Relaxed point defects in SrLaInS3Se (Pnma)

Each is one defect in a periodic cell, named by the atoms that it adds and removes. Nearby atoms may have rearranged, and its site needn't be the most stable one. Unless it was free, the lattice is the bulk crystal's, which may come from another functional.

One In vacancy (In11La12S36Se12Sr12, charge -3), relaxed in r2SCAN+rVV10:
83
Lattice="11.5768 0 0 0 12.2832 0 0 0 14.667" pbc="T T T"
Se 1.628 7.159 0.094
Se 1.705 3.225 0.193
Se 1.706 11.096 0.192
S 5.082 3.059 1.332
S 5.077 7.167 1.325
S 5.083 11.267 1.329
La 7.113 1.023 1.457
La 7.082 5.1 1.464
La 7.085 9.23 1.465
In 10.957 3.023 1.602
In 10.956 11.304 1.598
In 10.941 7.163 1.691
Sr 3.011 1.021 2.217
Sr 3.058 5.116 2.29
Sr 3.056 9.21 2.295
S 8.627 3.085 2.839
S 8.59 7.164 2.822
S 8.626 11.245 2.839
S 0.12 1.021 3.119
S 0.078 5.11 3.11
S 0.076 9.215 3.11
S 5.912 5.116 4.245
S 5.91 9.21 4.243
S 5.933 1.023 4.252
S 2.833 3.059 4.494
S 2.816 7.161 4.503
S 2.832 11.273 4.497
Sr 8.892 1.021 5.01
Sr 8.877 5.114 5.001
Sr 8.875 9.214 5
In 5.141 7.163 5.649
In 5.151 3.059 5.652
In 5.151 11.269 5.65
La 1.276 5.107 5.823
La 1.28 9.218 5.822
La 1.293 1.026 5.851
S 10.859 3.071 6.037
S 10.849 7.165 6.01
S 10.864 11.255 6.037
Se 7.455 3.073 7.192
Se 7.453 7.166 7.191
Se 7.452 11.26 7.195
Se 4.126 5.121 7.437
Se 4.128 9.206 7.438
Se 4.113 1.02 7.457
S 0.716 1.021 8.635
S 0.743 5.155 8.608
S 0.743 9.174 8.606
La 10.299 7.165 8.826
La 10.322 3.089 8.89
La 10.32 11.237 8.891
In 6.401 1.022 9.045
In 6.419 5.107 9.012
In 6.42 9.218 9.014
Sr 2.708 7.166 9.656
Sr 2.617 3.035 9.775
Sr 2.617 11.293 9.775
S 8.719 5.131 10.142
S 8.72 9.194 10.144
S 8.728 1.022 10.15
S 5.629 3.085 10.389
S 5.654 7.162 10.398
S 5.63 11.242 10.387
S 11.459 3.159 11.493
S 11.458 11.171 11.494
S 11.462 7.165 11.578
S 3.004 5.141 11.841
S 3.006 9.184 11.84
S 3.055 1.022 11.87
Sr 8.619 3.048 12.404
Sr 8.507 7.163 12.355
Sr 8.616 11.279 12.401
In 0.639 5.055 12.941
In 0.64 9.271 12.935
La 4.465 3.016 13.176
La 4.517 7.164 13.189
La 4.462 11.309 13.175
S 6.547 1.021 13.327
S 6.512 5.103 13.328
S 6.512 9.226 13.332
Se 9.852 1.024 14.64
Se 9.875 5.158 14.554
Se 9.879 9.176 14.552

One In vacancy (In11La12S36Se12Sr12, charge -2, atomic moments summing to 0.6 μB), relaxed in r2SCAN+rVV10:
83
Lattice="11.5768 0 0 0 12.2832 0 0 0 14.667" pbc="T T T"
Se 1.64 7.145 0.094
Se 1.706 3.221 0.166
Se 1.716 11.097 0.177
S 5.086 3.058 1.334
S 5.076 7.164 1.322
S 5.086 11.269 1.342
La 7.115 1.02 1.467
La 7.086 5.11 1.473
La 7.086 9.222 1.469
In 10.949 3.026 1.6
In 10.954 11.295 1.605
In 10.949 7.161 1.687
Sr 3.016 1.022 2.235
Sr 3.068 5.115 2.301
Sr 3.067 9.206 2.301
S 8.627 3.086 2.83
S 8.607 7.165 2.819
S 8.628 11.241 2.835
S 0.119 1.022 3.102
S 0.09 5.103 3.095
S 0.085 9.214 3.104
S 5.913 5.12 4.25
S 5.913 9.209 4.248
S 5.931 1.02 4.263
S 2.829 3.06 4.499
S 2.818 7.163 4.51
S 2.827 11.267 4.497
Sr 8.884 1.025 4.999
Sr 8.875 5.112 5.002
Sr 8.876 9.211 4.999
In 5.147 3.063 5.65
In 5.142 7.164 5.655
In 5.144 11.264 5.65
La 1.292 1.024 5.846
La 1.273 5.108 5.827
La 1.275 9.215 5.827
S 10.854 3.066 6.03
S 10.847 7.161 6
S 10.855 11.262 6.015
Se 7.445 3.076 7.215
Se 7.458 7.167 7.21
Se 7.45 11.257 7.211
Se 4.129 5.122 7.443
Se 4.126 9.205 7.446
Se 4.118 1.022 7.463
S 0.718 1.019 8.638
S 0.728 5.162 8.608
S 0.724 9.177 8.613
La 10.285 7.167 8.813
La 10.31 11.246 8.846
La 10.316 3.09 8.875
In 6.413 1.02 9.044
In 6.413 5.105 9.025
In 6.42 9.224 9.022
Sr 2.706 7.164 9.649
Sr 2.604 3.068 9.742
Sr 2.621 11.264 9.729
S 8.74 1.017 10.152
S 8.724 5.121 10.159
S 8.737 9.219 10.165
S 5.601 3.063 10.406
S 5.661 7.167 10.41
S 5.616 11.258 10.408
S 11.478 3.161 11.491
S 11.486 11.169 11.495
S 11.462 7.178 11.567
S 3.006 5.145 11.834
S 3.006 9.186 11.83
S 2.999 1.016 11.854
Sr 8.627 3.043 12.402
Sr 8.509 7.161 12.358
Sr 8.606 11.291 12.406
In 0.638 5.077 12.933
In 0.66 9.252 12.961
La 4.466 3.055 13.2
La 4.519 7.163 13.19
La 4.472 11.266 13.206
S 6.509 1.026 13.324
S 6.514 5.096 13.336
S 6.518 9.224 13.332
Se 9.883 5.151 14.547
Se 9.892 9.187 14.543
Se 9.858 1.018 14.617

One interstitial S atom (In12La12S37Se12Sr12, charge -2), relaxed in r2SCAN+rVV10:
85
Lattice="11.5768 0 0 0 12.2832 0 0 0 14.667" pbc="T T T"
Se 1.545 7.042 0.124
S 4.041 9.208 0.104
Se 1.541 11.384 0.122
Se 1.676 3.071 0.156
S 5.084 3.071 1.336
La 7.15 1.081 1.433
La 7.156 5.056 1.431
S 5.141 6.827 1.446
La 6.711 9.215 1.37
S 5.131 11.596 1.448
In 10.95 3.07 1.695
In 10.893 7.177 1.664
In 10.893 11.243 1.668
Sr 3.058 1.071 2.318
Sr 3.062 5.072 2.319
Sr 3.019 9.214 2.57
S 8.569 7.211 2.739
S 8.568 11.214 2.743
S 8.652 3.069 2.891
S 0.082 1.013 3.117
S 0.084 5.126 3.116
S 0.084 9.21 3.137
S 5.845 9.212 4.244
S 5.942 1.059 4.307
S 5.941 5.082 4.307
S 2.814 3.071 4.542
S 2.807 7.109 4.588
S 2.806 11.318 4.591
Sr 8.861 9.211 4.91
Sr 8.878 0.99 4.985
Sr 8.874 5.15 4.984
In 5.156 3.071 5.681
In 5.153 7.137 5.661
In 5.154 11.287 5.662
La 1.256 1.048 5.87
La 1.258 5.096 5.864
La 1.27 9.21 5.887
S 10.823 3.073 6.023
S 10.85 7.168 6.004
S 10.852 11.254 6.003
Se 7.475 3.072 7.246
Se 7.463 7.176 7.18
Se 7.463 11.25 7.181
Se 4.121 1.037 7.477
Se 4.122 5.098 7.476
Se 4.12 9.21 7.452
S 0.715 9.211 8.646
S 0.717 1.032 8.66
S 0.717 5.108 8.656
La 10.292 3.068 8.822
La 10.29 7.169 8.803
La 10.291 11.254 8.803
In 6.438 1.04 9.013
In 6.438 5.097 9.014
In 6.443 9.212 9
Sr 2.702 3.07 9.691
Sr 2.7 7.148 9.659
Sr 2.699 11.275 9.66
S 8.768 1.014 10.141
S 8.768 5.123 10.139
S 8.774 9.212 10.118
S 5.663 3.068 10.419
S 5.675 7.157 10.356
S 5.674 11.265 10.357
S 11.491 7.163 11.53
S 11.489 11.261 11.532
S 11.494 3.07 11.58
S 2.947 9.211 11.705
S 2.981 1.031 11.858
S 2.98 5.107 11.86
Sr 8.524 3.069 12.337
Sr 8.597 7.148 12.367
Sr 8.594 11.275 12.369
In 0.654 1.007 12.997
In 0.654 5.135 12.998
In 0.722 9.21 12.996
S 6.736 9.211 13.15
La 4.531 3.067 13.212
La 4.587 7.183 13.155
La 4.584 11.238 13.159
S 6.564 1.059 13.286
S 6.565 5.078 13.287
Se 9.899 1.1 14.52
Se 9.902 5.047 14.52
Se 9.992 9.214 14.515

One interstitial S atom (In12La12S37Se12Sr12, charge -1, atomic moments summing to 0.7 μB), relaxed in r2SCAN+rVV10:
85
Lattice="11.5768 0 0 0 12.2832 0 0 0 14.667" pbc="T T T"
Se 1.681 3.123 0.148
Se 1.647 7.147 0.134
Se 1.509 11.463 0.074
S 4.009 9.415 0.199
S 5.087 3.027 1.329
La 7.143 1.048 1.426
La 7.148 5.043 1.434
S 5.143 6.866 1.429
La 6.847 9.157 1.406
S 5.079 11.437 1.359
In 10.95 3.074 1.686
In 10.922 7.18 1.672
In 10.906 11.243 1.674
Sr 3.035 1.039 2.315
Sr 3.082 5.061 2.334
Sr 3.045 9.111 2.675
S 8.567 11.198 2.746
S 8.583 7.179 2.764
S 8.639 3.045 2.861
S 0.078 1.011 3.108
S 0.097 5.125 3.108
S 0.092 9.204 3.139
S 5.905 0.998 4.235
S 5.848 9.179 4.239
S 5.932 5.058 4.283
S 2.808 3.053 4.531
S 2.806 7.057 4.639
S 2.803 11.287 4.587
Sr 8.858 9.195 4.939
Sr 8.855 0.976 4.984
Sr 8.867 5.121 4.99
In 5.149 3.034 5.653
In 5.163 7.101 5.679
In 5.149 11.256 5.669
La 1.255 1.027 5.859
La 1.244 5.066 5.885
La 1.262 9.189 5.904
S 10.814 3.048 6.018
S 10.843 7.153 6.013
S 10.85 11.241 6.002
Se 7.458 3.04 7.22
Se 7.457 7.155 7.194
Se 7.463 11.232 7.165
Se 4.131 1.032 7.455
Se 4.128 5.09 7.482
Se 4.127 9.197 7.453
S 0.716 1.034 8.651
S 0.717 5.109 8.674
S 0.711 9.216 8.659
La 10.288 3.069 8.821
La 10.297 7.165 8.814
La 10.276 11.258 8.8
In 6.445 1.054 8.993
In 6.422 5.104 9.027
In 6.446 9.185 8.995
Sr 2.697 11.279 9.633
Sr 2.712 3.088 9.677
Sr 2.714 7.161 9.659
S 8.762 1.022 10.142
S 8.759 5.123 10.131
S 8.77 9.211 10.122
S 5.681 11.265 10.323
S 5.672 3.07 10.426
S 5.675 7.164 10.398
S 11.477 11.271 11.522
S 11.491 3.093 11.582
S 11.501 7.181 11.556
S 2.964 9.229 11.736
S 2.973 1.064 11.829
S 3.003 5.15 11.867
Sr 8.52 3.089 12.331
Sr 8.582 7.154 12.352
Sr 8.598 11.281 12.362
In 0.628 1.038 12.966
In 0.689 5.158 13.009
In 0.705 9.248 12.987
La 4.592 11.297 13.03
La 4.52 3.096 13.203
La 4.581 7.239 13.208
S 6.714 9.222 13.194
S 6.554 1.064 13.29
S 6.554 5.109 13.303
Se 9.859 1.145 14.527
Se 9.939 5.127 14.534
Se 9.981 9.224 14.539

One interstitial Se atom (In12La12S36Se13Sr12, charge -2), loosely relaxed in r2SCAN+rVV10:
85
Lattice="11.5768 0 0 0 12.2832 0 0 0 14.667" pbc="T T T"
Se 1.757 3.108 0.171
Se 1.787 7.036 0.177
Se 1.49 11.25 0.184
S 8.764 11.277 0.16
S 5.045 11.26 1.339
La 7.226 0.983 1.433
S 5.14 3.063 1.354
S 5.147 7.185 1.358
La 7.216 9.27 1.438
La 7.151 5.12 1.467
In 10.988 3.089 1.819
In 10.99 7.093 1.791
In 10.77 11.198 1.799
Sr 3.111 1.026 2.336
Sr 3.181 5.115 2.338
Sr 3.109 9.201 2.336
S 8.616 3.096 2.935
S 8.621 7.148 2.922
S 0.129 0.976 3.119
S 0.181 5.1 3.129
S 0.147 9.196 3.145
Se 8.499 11.257 3.31
S 5.869 1.054 4.274
S 5.87 5.116 4.261
S 5.868 9.185 4.278
S 2.775 3.064 4.527
S 2.774 7.164 4.534
S 2.809 11.257 4.547
Sr 8.818 5.122 5.068
Sr 8.782 1.127 5.205
Sr 8.788 9.101 5.201
In 5.149 11.261 5.628
In 5.1 3.077 5.653
In 5.101 7.157 5.651
La 1.245 1.012 5.865
La 1.301 5.11 5.902
La 1.255 9.221 5.878
S 10.85 3.096 6.059
S 10.858 7.134 6.067
S 10.828 11.254 6.074
Se 7.394 3.116 7.248
Se 7.392 7.13 7.247
Se 7.38 11.262 7.285
Se 4.066 1.026 7.485
Se 4.074 5.115 7.473
Se 4.07 9.203 7.488
S 0.686 1.02 8.685
S 0.72 5.125 8.682
S 0.687 9.226 8.693
La 10.269 11.264 8.85
La 10.295 3.094 8.856
La 10.294 7.155 8.858
In 6.343 1.041 9.028
In 6.346 9.2 9.03
In 6.362 5.124 9.052
Sr 2.647 3.068 9.736
Sr 2.65 7.175 9.735
Sr 2.64 11.267 9.717
S 8.696 1.075 10.092
S 8.709 5.128 10.139
S 8.698 9.177 10.098
S 5.598 3.081 10.428
S 5.598 7.164 10.432
S 5.57 11.262 10.426
S 11.478 3.102 11.543
S 11.482 7.159 11.548
S 11.293 11.278 11.658
S 2.878 1.003 11.915
S 2.928 5.121 11.866
S 2.882 9.238 11.915
Sr 8.211 11.273 12.111
Sr 8.447 3.128 12.343
Sr 8.467 7.145 12.36
In 0.552 9.225 13.028
In 0.546 1.052 13.067
In 0.591 5.126 13.064
La 4.457 11.267 13.25
S 6.42 1.069 13.282
La 4.452 3.089 13.257
S 6.448 5.13 13.332
La 4.456 7.157 13.256
S 6.431 9.182 13.29
Se 9.777 5.153 14.458
Se 9.99 1.707 14.577
Se 10.059 8.607 14.612

One interstitial Se atom (In12La12S36Se13Sr12, charge -1, atomic moments summing to 0.7 μB), loosely relaxed in r2SCAN+rVV10:
85
Lattice="11.5768 0 0 0 12.2832 0 0 0 14.667" pbc="T T T"
S 9.17 11.306 0.122
Se 1.711 3.095 0.166
Se 1.718 7.104 0.166
Se 1.502 11.251 0.173
S 5.07 11.261 1.34
La 7.205 0.979 1.44
S 5.127 3.055 1.351
S 5.133 7.19 1.354
La 7.204 9.266 1.437
La 7.121 5.117 1.5
In 10.936 3.147 1.774
In 10.932 7.083 1.752
In 10.925 11.251 1.987
Sr 3.139 5.12 2.342
Sr 3.132 1.036 2.353
Sr 3.128 9.2 2.351
S 8.598 3.082 2.934
S 8.6 7.159 2.925
S 0.158 1.066 3.12
S 0.16 5.119 3.148
S 0.158 9.158 3.126
Se 8.52 11.259 3.271
S 5.861 1.046 4.263
S 5.865 5.12 4.259
S 5.861 9.191 4.258
S 2.776 3.072 4.535
S 2.778 7.165 4.538
S 2.792 11.26 4.542
Sr 8.82 5.12 5.068
Sr 8.766 1.121 5.219
Sr 8.769 9.111 5.213
In 5.142 11.259 5.625
In 5.101 3.079 5.651
In 5.103 7.162 5.653
La 1.257 1.02 5.89
La 1.294 5.118 5.907
La 1.26 9.215 5.892
S 10.85 3.094 6.06
S 10.851 7.142 6.062
S 10.839 11.258 6.054
Se 7.38 3.112 7.249
Se 7.382 7.129 7.247
Se 7.378 11.26 7.274
Se 4.073 1.027 7.483
Se 4.078 5.114 7.482
Se 4.074 9.203 7.484
S 0.693 1.02 8.696
S 0.717 5.12 8.691
S 0.693 9.219 8.699
La 10.296 3.085 8.85
La 10.278 11.26 8.837
La 10.296 7.152 8.851
In 6.345 1.032 9.03
In 6.352 5.123 9.046
In 6.346 9.204 9.031
Sr 2.662 3.068 9.726
Sr 2.662 7.173 9.726
Sr 2.652 11.263 9.712
S 8.699 1.056 10.093
S 8.706 5.12 10.113
S 8.7 9.18 10.094
S 5.614 3.074 10.448
S 5.582 11.259 10.435
S 5.611 7.167 10.451
S 11.45 3.092 11.57
S 11.451 7.155 11.57
S 11.316 11.265 11.643
S 2.893 1.008 11.906
S 2.938 5.119 11.877
S 2.885 9.23 11.909
Sr 8.249 11.259 12.132
Sr 8.379 3.123 12.282
Sr 8.394 7.121 12.293
In 0.558 1.034 13.045
In 0.614 5.122 13.034
In 0.547 9.214 13.042
La 4.442 11.261 13.246
S 6.435 1.04 13.308
La 4.444 3.069 13.255
La 4.445 7.171 13.255
S 6.438 9.202 13.311
S 6.439 5.122 13.37
Se 9.874 1.66 14.529
Se 9.862 5.115 14.548
Se 9.88 8.607 14.536

One interstitial Sr atom (In12La12S36Se12Sr13, charge +2), relaxed in r2SCAN+rVV10:
85
Lattice="11.5768 0 0 0 12.2832 0 0 0 14.667" pbc="T T T"
Se 1.697 3.059 0.201
Se 1.897 6.751 0.348
Se 1.784 11.6 0.288
S 5.126 3.057 1.356
S 5.134 7.128 1.375
S 5.087 11.279 1.361
La 7.103 1.004 1.494
La 7.114 5.117 1.499
La 7.041 9.226 1.518
In 10.915 3.006 1.737
In 10.772 11.361 1.739
In 10.929 6.911 1.966
Sr 3.168 1.052 2.443
Sr 3.272 9.186 2.434
Sr 3.232 5.041 2.487
S 0.263 9.157 2.802
S 8.599 3.071 2.86
S 8.602 7.169 2.916
S 8.554 11.269 2.97
S 0.122 1.004 3.159
S 0.18 4.946 3.226
S 5.922 1.019 4.268
S 5.931 5.112 4.276
S 5.879 9.201 4.294
S 2.838 3.045 4.639
S 2.812 7.135 4.566
S 2.811 11.251 4.553
Sr 8.87 1.049 5.052
Sr 8.873 5.084 5.054
Sr 8.779 9.204 5.1
In 5.202 3.06 5.657
In 5.145 7.138 5.675
La 1.248 9.196 5.716
In 5.145 11.275 5.662
La 1.267 1.007 5.895
La 1.303 5.093 5.942
S 10.861 7.168 5.993
S 10.851 11.213 5.989
S 10.868 3.061 6.101
Se 7.441 7.164 7.243
Se 7.433 11.26 7.238
Se 7.45 3.08 7.253
Se 4.166 1.038 7.471
Se 4.167 5.096 7.482
Se 4.135 9.205 7.47
S 0.736 9.218 8.588
S 0.718 0.985 8.685
S 0.717 5.176 8.72
La 10.186 11.348 8.746
La 10.194 7.101 8.762
La 10.332 3.083 8.88
In 6.448 9.211 9.028
In 6.424 1.06 9.056
In 6.442 5.086 9.071
Sr 2.921 7.088 9.538
Sr 2.918 11.351 9.519
Sr 2.701 3.072 9.664
S 8.841 9.219 10.145
S 8.743 1.067 10.158
S 8.759 5.113 10.191
S 5.641 3.073 10.467
S 5.735 7.173 10.474
S 5.718 11.252 10.464
In 0.486 9.252 11.002
S 11.25 11.411 11.627
S 11.446 3.088 11.66
S 11.273 7.096 11.697
S 2.975 1.022 11.809
S 2.977 5.122 11.814
S 2.867 9.207 11.804
Sr 8.312 11.274 12.298
Sr 8.466 3.076 12.372
Sr 8.367 7.218 12.373
In 0.756 1.124 13.104
In 0.773 5.017 13.125
La 4.488 3.07 13.236
La 4.441 11.292 13.243
La 4.479 7.112 13.253
S 6.342 9.208 13.344
S 6.465 1.03 13.371
S 6.505 5.105 13.375
Sr 0.645 9.117 14.037
Se 9.933 1.143 14.574
Se 9.988 5.275 14.613
Se 9.478 9.58 14.589

One interstitial Sr atom (In12La12S36Se12Sr13, charge +1, atomic moments summing to 0.6 μB), relaxed in r2SCAN+rVV10:
85
Lattice="11.5768 0 0 0 12.2832 0 0 0 14.667" pbc="T T T"
Se 1.691 3.059 0.191
Se 1.798 11.575 0.298
Se 1.898 6.78 0.356
S 5.128 3.06 1.355
S 5.14 7.132 1.369
S 5.094 11.279 1.357
La 7.111 1.009 1.499
La 7.123 5.117 1.51
La 7.05 9.228 1.512
In 10.9 3.016 1.735
In 10.791 11.367 1.723
In 10.939 6.91 1.936
Sr 3.163 1.055 2.433
Sr 3.254 9.187 2.414
Sr 3.225 5.043 2.476
S 0.237 9.162 2.817
S 8.6 3.07 2.893
S 8.619 7.179 2.917
S 8.571 11.264 2.967
S 0.118 1.018 3.162
S 0.179 4.952 3.227
S 5.919 1.013 4.274
S 5.921 5.12 4.283
S 5.88 9.202 4.288
S 2.844 3.049 4.636
S 2.831 7.133 4.565
S 2.826 11.256 4.553
Sr 8.866 1.042 5.065
Sr 8.866 5.092 5.066
Sr 8.768 9.203 5.112
In 5.2 3.06 5.662
In 5.158 7.148 5.693
La 1.237 9.193 5.684
In 5.158 11.267 5.677
La 1.267 1.011 5.894
La 1.305 5.098 5.944
S 10.86 7.162 5.994
S 10.851 11.219 5.987
S 10.863 3.067 6.102
Se 7.469 7.131 7.244
Se 7.459 11.288 7.24
Se 7.446 3.079 7.251
Se 4.154 1.028 7.47
Se 4.154 5.098 7.484
Se 4.155 9.201 7.469
S 0.785 9.219 8.538
S 0.729 0.998 8.684
S 0.728 5.167 8.727
La 10.214 7.09 8.769
La 10.209 11.359 8.755
La 10.329 3.082 8.884
In 6.44 9.211 9.043
In 6.421 1.058 9.052
In 6.441 5.085 9.067
Sr 2.9 11.34 9.54
Sr 2.914 7.101 9.556
Sr 2.709 3.073 9.677
S 8.844 9.22 10.134
S 8.734 1.07 10.156
S 8.753 5.108 10.19
S 5.65 3.073 10.463
S 5.729 7.149 10.48
S 5.707 11.274 10.47
In 0.338 9.248 10.955
S 11.445 3.078 11.642
S 11.282 11.474 11.641
S 11.303 7.027 11.712
S 2.983 1.027 11.819
S 2.982 5.122 11.822
S 2.805 9.212 11.795
Sr 8.332 11.281 12.303
Sr 8.479 3.077 12.385
Sr 8.39 7.207 12.374
In 0.74 1.128 13.097
In 0.752 5.011 13.111
La 4.493 3.075 13.23
La 4.467 7.129 13.237
La 4.434 11.276 13.229
S 6.357 9.207 13.33
S 6.468 1.031 13.376
S 6.51 5.11 13.383
Sr 0.664 9.124 13.974
Se 9.893 1.141 14.611
Se 9.491 9.547 14.59
Se 9.94 5.225 14.661

One interstitial La atom (In12La13S36Se12Sr12, charge +3), relaxed in r2SCAN+rVV10:
85
Lattice="11.5768 0 0 0 12.2832 0 0 0 14.667" pbc="T T T"
Se 1.703 3.047 0.195
Se 1.98 6.755 0.327
Se 1.766 11.541 0.264
S 5.132 3.055 1.355
S 5.161 7.123 1.373
S 5.087 11.277 1.354
La 7.1 1.005 1.493
La 7.124 5.11 1.503
La 7.041 9.227 1.518
In 10.927 3.002 1.743
In 10.751 11.421 1.746
In 10.867 6.86 2.05
Sr 3.173 1.043 2.44
Sr 3.258 5.036 2.503
Sr 3.326 9.171 2.456
S 0.303 9.124 2.61
S 8.614 3.069 2.862
S 8.57 7.176 2.954
S 8.56 11.258 2.971
S 0.146 1.008 3.161
S 0.221 4.925 3.225
S 5.921 1.011 4.262
S 5.927 5.108 4.277
S 5.876 9.201 4.294
S 2.797 11.242 4.54
S 2.837 3.038 4.643
S 2.804 7.132 4.563
Sr 8.866 1.049 5.06
Sr 8.854 5.073 5.079
Sr 8.746 9.207 5.134
In 5.201 3.052 5.653
In 5.137 7.133 5.675
La 1.26 9.19 5.721
In 5.133 11.275 5.658
La 1.274 1 5.905
La 1.314 5.095 5.958
S 10.862 7.176 5.97
S 10.854 11.197 5.969
S 10.877 3.062 6.103
Se 7.434 7.163 7.247
Se 7.426 11.26 7.242
Se 7.443 3.078 7.251
Se 4.159 1.03 7.469
Se 4.165 5.103 7.485
Se 4.125 9.205 7.462
S 0.744 9.215 8.59
S 0.712 0.984 8.697
S 0.711 5.195 8.736
La 10.187 7.102 8.737
La 10.183 11.356 8.726
La 10.328 3.09 8.876
In 6.447 9.214 9.013
In 6.415 1.06 9.05
In 6.439 5.084 9.071
Sr 2.924 7.095 9.546
Sr 2.913 11.351 9.523
Sr 2.707 3.075 9.662
S 8.738 1.069 10.141
S 8.865 9.221 10.135
S 8.761 5.125 10.183
S 5.644 3.072 10.468
S 5.737 7.186 10.468
S 5.708 11.242 10.46
In 0.444 9.276 10.983
S 11.429 3.101 11.654
S 11.231 11.419 11.669
S 2.972 1.02 11.813
S 2.976 5.123 11.811
S 11.271 7.147 11.797
S 2.807 9.202 11.892
Sr 8.453 3.072 12.348
Sr 8.347 7.216 12.347
Sr 8.281 11.286 12.254
In 0.75 1.149 13.073
In 0.786 4.997 13.116
La 4.495 3.072 13.235
La 4.515 7.105 13.243
La 4.455 11.291 13.238
S 6.356 9.214 13.345
S 6.471 1.033 13.37
S 6.528 5.093 13.377
La 0.606 9.052 14.124
Se 9.473 9.621 14.544
Se 9.946 1.162 14.577
Se 10.023 5.339 14.626

One interstitial La atom (In12La13S36Se12Sr12, charge +2, atomic moments summing to 0.6 μB), loosely relaxed in r2SCAN+rVV10:
85
Lattice="11.5768 0 0 0 12.2832 0 0 0 14.667" pbc="T T T"
Se 9.954 5.232 0.014
Se 1.692 3.052 0.188
Se 1.952 6.773 0.315
Se 1.811 11.565 0.271
S 5.13 3.063 1.355
S 5.153 7.129 1.369
S 5.097 11.281 1.355
La 7.108 1.017 1.503
La 7.128 5.113 1.513
La 7.047 9.227 1.51
In 10.899 3.025 1.738
In 10.769 11.422 1.742
In 10.871 6.876 1.981
Sr 3.173 1.059 2.437
Sr 3.301 9.181 2.432
Sr 3.236 5.043 2.482
S 0.278 9.146 2.636
S 8.606 3.069 2.902
S 8.591 7.189 2.951
S 8.572 11.251 2.963
S 0.138 1.033 3.159
S 0.204 4.952 3.224
S 5.916 1.006 4.276
S 5.914 5.12 4.285
S 5.867 9.206 4.289
S 2.811 11.253 4.542
S 2.843 3.05 4.641
S 2.817 7.136 4.561
Sr 8.862 1.042 5.069
Sr 8.849 5.084 5.083
Sr 8.728 9.212 5.142
In 5.2 3.057 5.661
In 5.145 7.145 5.691
La 1.246 9.196 5.693
In 5.143 11.269 5.677
La 1.271 1.011 5.901
La 1.306 5.1 5.951
S 10.853 7.179 5.968
S 10.849 11.207 5.974
S 10.866 3.067 6.098
Se 7.457 7.144 7.249
Se 7.444 3.076 7.25
Se 7.449 11.278 7.251
Se 4.149 1.022 7.471
Se 4.151 5.107 7.486
Se 4.147 9.205 7.468
S 0.776 9.211 8.551
S 0.722 0.991 8.696
S 0.72 5.184 8.737
La 10.201 7.084 8.741
La 10.205 11.366 8.742
La 10.325 3.087 8.876
In 6.415 1.059 9.05
In 6.45 9.213 9.028
In 6.434 5.085 9.066
Sr 2.892 11.339 9.547
Sr 2.911 7.103 9.561
Sr 2.714 3.074 9.671
S 8.733 1.067 10.144
S 8.87 9.217 10.135
S 8.752 5.115 10.181
S 5.655 3.074 10.464
S 5.733 7.171 10.469
S 5.708 11.254 10.46
In 0.295 9.243 10.953
S 11.432 3.086 11.629
S 11.288 11.471 11.694
S 2.991 1.028 11.811
S 2.998 5.118 11.809
S 11.316 7.033 11.806
S 2.769 9.212 11.875
Sr 8.327 11.29 12.285
Sr 8.474 3.073 12.367
Sr 8.385 7.197 12.361
In 0.747 1.158 13.067
In 0.771 4.978 13.092
La 4.498 3.072 13.23
La 4.499 7.122 13.231
La 4.46 11.287 13.224
S 6.372 9.213 13.328
S 6.484 1.038 13.376
S 6.527 5.098 13.381
La 0.653 9.103 14.041
Se 9.485 9.523 14.548
Se 9.903 1.127 14.623

One interstitial In atom (In13La12S36Se12Sr12, charge +3), loosely relaxed in r2SCAN+rVV10:
85
Lattice="11.5768 0 0 0 12.2832 0 0 0 14.667" pbc="T T T"
In 0.583 9.199 0.107
Se 1.684 3.063 0.174
Se 1.77 6.96 0.184
Se 1.746 11.453 0.193
S 5.115 7.164 1.332
S 5.109 11.259 1.333
S 5.092 3.07 1.352
La 7.082 1.037 1.498
La 7.083 5.104 1.501
La 7.109 9.213 1.473
In 10.902 3.072 1.692
In 10.814 11.57 1.922
In 10.812 6.856 1.954
Sr 3.184 1.041 2.449
Sr 3.189 5.1 2.45
Sr 3.318 9.209 2.498
S 0.2 9.204 2.726
S 8.616 3.072 2.867
S 8.562 7.176 2.94
S 8.57 11.248 2.93
S 0.189 1.151 3.202
S 0.196 4.984 3.208
S 5.905 1.013 4.249
S 5.902 5.124 4.252
S 5.892 9.213 4.253
S 2.846 3.072 4.598
S 2.804 7.172 4.572
S 2.799 11.248 4.57
Sr 8.849 1.047 5.083
Sr 8.845 5.091 5.089
Sr 8.765 9.213 5.144
In 5.183 3.068 5.653
In 5.15 7.153 5.665
In 5.148 11.272 5.663
La 1.301 1.038 5.93
La 1.304 5.105 5.937
La 1.333 9.208 5.937
S 10.89 7.22 5.965
S 10.893 11.201 5.966
S 10.859 3.071 6.063
Se 7.434 3.071 7.22
Se 7.432 7.166 7.23
Se 7.431 11.261 7.227
Se 4.155 1.021 7.47
Se 4.156 5.114 7.473
Se 4.133 9.21 7.477
S 0.728 1.01 8.69
S 0.726 5.13 8.695
La 10.222 7.096 8.745
La 10.22 11.328 8.745
La 10.311 3.071 8.832
S 0.715 9.215 8.81
In 6.416 1.056 9.037
In 6.417 5.084 9.04
In 6.454 9.211 9.033
Sr 2.855 7.1 9.575
Sr 2.858 11.326 9.573
Sr 2.722 3.069 9.658
S 8.731 1.051 10.131
S 8.733 5.091 10.132
S 8.821 9.211 10.123
S 5.656 3.069 10.466
S 5.718 7.167 10.45
S 5.719 11.257 10.451
S 11.29 6.955 11.533
In 0.486 9.216 11.466
S 11.283 11.474 11.531
S 11.404 3.075 11.644
S 2.958 1.017 11.847
S 2.961 5.12 11.845
S 2.935 9.212 11.816
Sr 8.428 3.07 12.31
Sr 8.385 7.15 12.277
Sr 8.381 11.276 12.271
In 0.697 1.117 13.031
In 0.702 5.026 13.035
La 4.491 3.069 13.224
La 4.52 7.148 13.198
La 4.515 11.276 13.2
S 6.472 9.214 13.344
S 6.503 1.036 13.368
S 6.507 5.102 13.371
Se 9.682 9.22 14.289
Se 9.959 1.002 14.62
Se 9.968 5.163 14.63
